Relaxed point defects in TiRe3 (P4/mmm)

Each is one defect in a periodic cell, named by the atoms that it adds and removes. Nearby atoms may have rearranged, and its site needn't be the most stable one. Unless it was free, the lattice is the bulk crystal's, which may come from another functional.

One Ti vacancy (Re36Ti11), relaxed in r2SCAN:
47
Lattice="6.1468 -3.0734 -6.28 6.1468 3.0734 6.28 3.0734 -6.1468 6.28" pbc="T T T"
Re 6.183 -3.05 -6.171
Re 6.221 -3.017 -3.191
Re 7.727 -4.642 -1.594
Re 4.601 -1.522 -1.585
Re 7.704 -1.533 -1.608
Ti 6.174 -6.152 -0.042
Ti 3.086 -3.076 -0.016
Ti 6.174 -3.066 -0.041
Ti 9.236 -3.076 -0.007
Ti 6.148 -0.008 -0.005
Ti 9.212 -0.007 -0.009
Ti 9.272 -6.173 0.073
Ti 3.065 0.027 0.076
Re 4.632 -4.617 1.407
Re 7.691 -7.688 1.546
Re 7.702 -4.624 1.545
Re 10.776 -4.609 1.602
Re 1.569 -1.534 1.56
Re 4.631 -1.533 1.569
Re 7.679 -1.54 1.574
Re 10.751 -1.548 1.563
Re 9.208 -6.188 3.144
Re 12.273 -6.201 3.127
Re 6.044 -6.061 3.142
Re 3.199 -3.215 3.141
Re 6.062 -3.189 3.136
Re 9.17 -3.079 3.137
Re 12.365 -3.032 3.128
Re 3.048 -0.013 3.131
Re 6.165 0.024 3.146
Re 9.221 0.059 3.132
Re 10.786 -1.51 4.62
Re 13.814 -4.654 4.679
Re 7.693 -4.634 4.712
Re 10.769 -4.598 4.676
Re 7.671 -1.554 4.686
Re 4.613 -1.526 4.697
Re 4.597 -4.639 4.848
Re 7.698 1.525 4.757
Re 4.671 1.583 4.753
Ti 9.217 -3.089 6.254
Ti 6.153 -0.024 6.283
Ti 6.125 -3.11 6.36
Re 10.769 -4.618 7.794
Re 7.693 -1.549 7.837
Re 7.703 -4.597 7.9
Re 9.368 -3 9.387

One Re vacancy (Re35Ti12), relaxed in r2SCAN:
47
Lattice="6.1468 -3.0734 -6.28 6.1468 3.0734 6.28 3.0734 -6.1468 6.28" pbc="T T T"
Re 6.151 -3.057 -3.122
Re 7.692 -4.635 -1.557
Re 7.679 -1.545 -1.592
Re 4.592 -1.534 -1.543
Ti 6.158 -6.152 -0.004
Ti 3.068 -3.072 0.021
Ti 6.147 -3.078 0.019
Ti 9.218 -3.083 0.016
Ti 6.129 -0.011 0.003
Ti 9.227 -0.009 0.009
Ti 9.264 -9.168 0.078
Ti 9.26 -6.188 0.064
Re 4.613 -4.615 1.549
Re 7.676 -1.538 1.544
Re 7.693 -7.691 1.591
Re 7.681 -4.62 1.59
Re 10.738 -4.628 1.602
Re 1.538 -1.523 1.618
Re 4.602 -1.534 1.596
Re 10.759 -1.527 1.575
Re 6.082 -6.231 3.143
Re 9.238 -6.185 3.142
Re 3.032 -3.139 3.137
Re 6.164 -3.047 3.145
Re 3.047 0.039 3.145
Re 12.294 -6.166 3.161
Re 12.283 -3.091 3.153
Re 9.228 -2.996 3.157
Re 6.221 0.04 3.163
Re 9.144 0.019 3.16
Re 4.613 -4.603 4.636
Re 7.682 -4.643 4.674
Re 10.743 -4.61 4.701
Re 13.825 -4.647 4.708
Re 7.658 -1.563 4.747
Re 4.579 -1.526 4.683
Re 10.775 -1.504 4.701
Re 4.62 1.535 4.739
Re 7.678 1.548 4.802
Ti 6.107 -6.104 6.347
Ti 9.201 -3.089 6.284
Ti 6.131 -0.007 6.304
Ti 6.08 -3.138 6.366
Re 10.749 -4.616 7.781
Re 7.668 -1.562 7.842
Re 7.666 -4.629 7.867
Re 9.251 -3.139 9.423
